Relaxed structures: Fm-3m PbTe(100) on Pnma SrGd2O4(001)

5 cells of PbTe(100) on 3 of SrGd2O4(001), with [031] along [100]; the film is strained by +0.6% and −2.3% in the plane and +0.3% along its normal. The learned potential PET-MAD placed the film on the substrate, for up to three pairs of terminations. DFT then relaxed up to 6 Å on each side of the interface, with the rest of the substrate held and the rest of the film rigid, and the same atoms of each slab alone.

The interface (48 Gd, 96 O, 35 Pb, 24 Sr and 35 Te atoms), relaxed in r2SCAN+rVV10:
238
Lattice="0 10.0542 0 -10.3514 0 0 0 0 57.6" pbc="T T F"
O -9.487 5.298 6.501
O -6.037 5.298 6.501
O -2.586 5.298 6.501
O -7.763 2.175 7.129
O -4.312 2.175 7.129
O -0.862 2.175 7.129
Sr -9.488 7.497 7.26
Sr -6.038 7.497 7.26
Sr -2.587 7.497 7.26
Gd -7.762 4.376 7.426
Gd -4.312 4.376 7.426
Gd -0.862 4.376 7.426
Gd -9.488 0.983 7.625
Gd -6.038 0.983 7.625
Gd -2.587 0.983 7.625
O -7.764 9.358 7.721
O -4.313 9.358 7.721
O -0.863 9.358 7.721
O -7.763 6.479 8.743
O -4.313 6.479 8.743
O -0.862 6.479 8.743
O -9.489 3.813 9.11
O -6.039 3.813 9.11
O -2.589 3.813 9.11
O -9.489 0.709 9.761
O -6.038 0.709 9.761
O -2.588 0.709 9.761
Gd -7.763 9.222 10.147
Gd -4.313 9.222 10.147
Gd -0.862 9.222 10.147
Gd -9.489 5.779 10.191
Gd -6.038 5.779 10.191
Gd -2.588 5.779 10.191
Sr -7.764 2.591 10.527
Sr -4.314 2.591 10.527
Sr -0.863 2.591 10.527
O -9.489 7.955 10.954
O -6.038 7.955 10.954
O -2.588 7.955 10.954
O -7.763 5.135 11.392
O -4.313 5.135 11.392
O -0.863 5.135 11.392
O -7.763 0.107 12.189
O -4.313 0.107 12.189
O -0.863 0.107 12.189
O -9.489 2.873 12.634
O -6.038 2.873 12.634
O -2.588 2.873 12.634
Sr -7.763 7.541 12.995
Sr -4.313 7.541 12.995
Sr -0.863 7.541 12.995
Gd -9.489 0.748 13.438
Gd -6.038 0.748 13.438
Gd -2.588 0.748 13.438
Gd -7.763 4.195 13.459
Gd -4.313 4.195 13.459
Gd -0.863 4.195 13.459
O -9.489 5.755 13.835
O -6.038 5.755 13.835
O -2.588 5.755 13.835
O -9.489 8.743 14.569
O -6.038 8.743 14.569
O -2.588 8.743 14.569
O -7.763 1.311 15.002
O -4.313 1.311 15.002
O -0.863 1.311 15.002
O -7.763 4.299 15.736
O -4.313 4.299 15.736
O -0.863 4.299 15.736
Gd -9.489 5.859 16.112
Gd -6.038 5.859 16.112
Gd -2.588 5.859 16.112
Gd -7.763 9.307 16.134
Gd -4.313 9.307 16.134
Gd -0.863 9.307 16.134
Sr -9.489 2.513 16.576
Sr -6.038 2.513 16.576
Sr -2.588 2.513 16.576
O -7.763 7.181 16.937
O -4.313 7.181 16.937
O -0.863 7.181 16.937
O -9.489 9.947 17.382
O -6.038 9.947 17.382
O -2.588 9.947 17.382
O -9.489 4.92 18.179
O -6.038 4.92 18.179
O -2.588 4.92 18.179
O -7.763 2.154 18.625
O -4.313 2.154 18.625
O -0.863 2.154 18.625
Sr -9.489 7.54 18.985
Sr -6.038 7.54 18.985
Sr -2.588 7.54 18.985
Gd -9.489 0.832 19.45
Gd -6.038 0.832 19.45
Gd -2.588 0.832 19.45
Gd -7.763 4.28 19.428
Gd -4.313 4.28 19.428
Gd -0.863 4.28 19.428
O -7.763 9.326 19.825
O -4.313 9.326 19.825
O -0.863 9.326 19.825
O -7.763 6.338 20.56
O -4.313 6.338 20.56
O -0.863 6.338 20.56
O -9.489 3.716 20.992
O -6.038 3.716 20.992
O -2.588 3.716 20.992
O -9.489 0.728 21.727
O -6.038 0.728 21.727
O -2.588 0.728 21.727
Gd -9.489 5.775 22.124
Gd -6.038 5.775 22.124
Gd -2.588 5.775 22.124
Gd -7.763 9.222 22.102
Gd -4.313 9.222 22.102
Gd -0.863 9.222 22.102
Sr -7.763 2.514 22.566
Sr -4.313 2.514 22.566
Sr -0.863 2.514 22.566
O -9.489 7.9 22.927
O -6.038 7.9 22.927
O -2.588 7.9 22.927
O -7.763 5.135 23.372
O -4.313 5.135 23.372
O -0.863 5.135 23.372
O -7.762 0.161 24.107
O -4.32 0.175 24.098
O -0.854 0.173 24.103
O -9.476 2.93 24.592
O -6.064 2.922 24.585
O -2.578 2.924 24.586
Sr -4.307 7.53 24.962
Sr -0.857 7.539 25.032
Sr -7.776 7.56 24.998
Gd -9.485 0.768 25.348
Gd -6.037 0.77 25.341
Gd -2.588 0.763 25.326
Gd -4.322 4.155 25.434
Gd -7.772 4.196 25.454
Gd -0.851 4.168 25.455
O -6.051 5.77 25.837
O -9.488 5.735 25.878
O -2.586 5.723 25.861
O -2.61 8.814 26.385
O -9.454 8.847 26.455
O -6.041 8.81 26.455
O -4.337 1.437 26.818
O -7.768 1.389 26.924
O -0.829 1.394 26.875
O -4.367 4.271 27.74
O -0.849 4.212 27.85
O -7.749 4.262 27.881
Gd -6.028 5.95 28.021
Gd -4.286 9.303 28.002
Gd -0.899 9.337 28.037
Gd -2.59 5.834 28.052
Gd -9.502 5.899 28.103
Gd -7.725 9.332 28.058
O -0.903 7.169 28.339
Sr -2.631 2.437 28.361
Sr -6.03 2.494 28.41
Sr -9.476 2.394 28.478
O -7.775 7.181 28.465
O -4.265 7.152 28.542
O -2.635 0.216 28.992
O -5.951 0.213 29.187
O -9.495 10.05 29.232
Te -3.95 3.764 31.314
Pb -5.177 0.571 31.373
Pb -9.323 9.062 31.357
Te -10.164 5.747 31.487
Te -8.061 1.865 31.659
Pb -3.098 6.907 31.693
Te -6.072 7.736 31.705
Pb -7.214 4.855 31.827
Te -1.9 9.795 31.847
Pb -0.956 2.794 31.859
Te -0.853 2.775 34.846
Pb -3.978 3.706 34.788
Pb -10.173 5.841 34.79
Te -2.922 6.737 34.803
Pb -6.06 7.835 34.83
Te -4.978 0.738 34.895
Pb -8.014 1.707 34.88
Te -7.057 4.77 34.864
Te -9.113 8.798 34.89
Pb -1.85 9.746 34.862
Pb -4.993 0.748 38.129
Te -8.099 1.754 38.129
Pb -0.853 2.759 38.129
Te -3.958 3.765 38.129
Pb -7.064 4.77 38.129
Te -10.169 5.775 38.129
Pb -2.923 6.781 38.129
Te -6.029 7.786 38.129
Pb -9.134 8.792 38.129
Te -1.888 9.797 38.129
Te -4.993 0.748 41.392
Pb -8.099 1.754 41.392
Te -0.853 2.759 41.392
Pb -3.958 3.765 41.392
Te -7.064 4.77 41.392
Pb -10.169 5.775 41.392
Te -2.923 6.781 41.392
Pb -6.029 7.786 41.392
Te -9.134 8.792 41.392
Pb -1.888 9.797 41.392
Pb -4.993 0.748 44.655
Te -8.099 1.754 44.655
Pb -0.853 2.759 44.655
Te -3.958 3.765 44.655
Pb -7.064 4.77 44.655
Te -10.169 5.775 44.655
Pb -2.923 6.781 44.655
Te -6.029 7.786 44.655
Pb -9.134 8.792 44.655
Te -1.888 9.797 44.655
Te -4.99 0.745 47.939
Te -0.85 2.755 47.939
Te -7.061 4.766 47.939
Te -2.92 6.777 47.939
Te -9.131 8.788 47.939
Pb -8.092 1.75 48.045
Pb -3.951 3.761 48.045
Pb -10.162 5.772 48.045
Pb -6.021 7.783 48.045
Pb -1.881 9.794 48.045
Pb -4.99 0.751 51.016
Pb -0.85 2.762 51.016
Pb -7.061 4.773 51.016
Pb -2.92 6.784 51.016
Pb -9.131 8.795 51.016
Te -8.099 1.755 51.175
Te -3.958 3.766 51.175
Te -10.169 5.777 51.175
Te -6.029 7.788 51.175
Te -1.888 9.799 51.175

The strained slab of Fm-3m PbTe(100) alone (35 Pb and 35 Te atoms), relaxed in r2SCAN+rVV10:
70
Lattice="0 10.0542 0 -10.3514 0 0 0 0 33.6" pbc="T T F"
Te -8.119 1.756 7.018
Te -3.978 3.767 7.018
Te -10.189 5.778 7.018
Te -6.049 7.789 7.018
Te -1.908 9.8 7.018
Pb -5.012 0.751 7.177
Pb -0.871 2.762 7.177
Pb -7.082 4.773 7.177
Pb -2.941 6.784 7.177
Pb -9.152 8.794 7.177
Pb -8.114 1.752 10.152
Pb -3.973 3.763 10.152
Pb -10.184 5.774 10.152
Pb -6.044 7.785 10.152
Pb -1.903 9.796 10.152
Te -5.011 0.746 10.254
Te -0.871 2.757 10.254
Te -7.082 4.768 10.254
Te -2.941 6.779 10.254
Te -9.152 8.79 10.254
Pb -5.015 0.75 13.536
Te -8.12 1.755 13.536
Pb -0.874 2.76 13.536
Te -3.98 3.766 13.536
Pb -7.085 4.771 13.536
Te -10.19 5.777 13.536
Pb -2.944 6.782 13.536
Te -6.05 7.787 13.536
Pb -9.155 8.793 13.536
Te -1.909 9.798 13.536
Te -5.015 0.75 16.799
Pb -8.12 1.755 16.799
Te -0.874 2.76 16.799
Pb -3.98 3.766 16.799
Te -7.085 4.771 16.799
Pb -10.19 5.777 16.799
Te -2.944 6.782 16.799
Pb -6.05 7.787 16.799
Te -9.155 8.793 16.799
Pb -1.909 9.798 16.799
Pb -5.015 0.75 20.062
Te -8.12 1.755 20.062
Pb -0.874 2.76 20.062
Te -3.98 3.766 20.062
Pb -7.085 4.771 20.062
Te -10.19 5.777 20.062
Pb -2.944 6.782 20.062
Te -6.05 7.787 20.062
Pb -9.155 8.793 20.062
Te -1.909 9.798 20.062
Te -5.012 0.746 23.346
Te -0.871 2.757 23.346
Te -7.082 4.768 23.346
Te -2.942 6.778 23.346
Te -9.152 8.789 23.346
Pb -8.113 1.752 23.452
Pb -3.973 3.762 23.452
Pb -10.183 5.773 23.452
Pb -6.043 7.784 23.452
Pb -1.902 9.795 23.452
Pb -5.012 0.753 26.423
Pb -0.871 2.764 26.423
Pb -7.082 4.774 26.423
Pb -2.941 6.785 26.423
Pb -9.152 8.796 26.423
Te -8.12 1.757 26.582
Te -3.98 3.768 26.582
Te -10.191 5.778 26.582
Te -6.05 7.789 26.582
Te -1.909 9.8 26.582
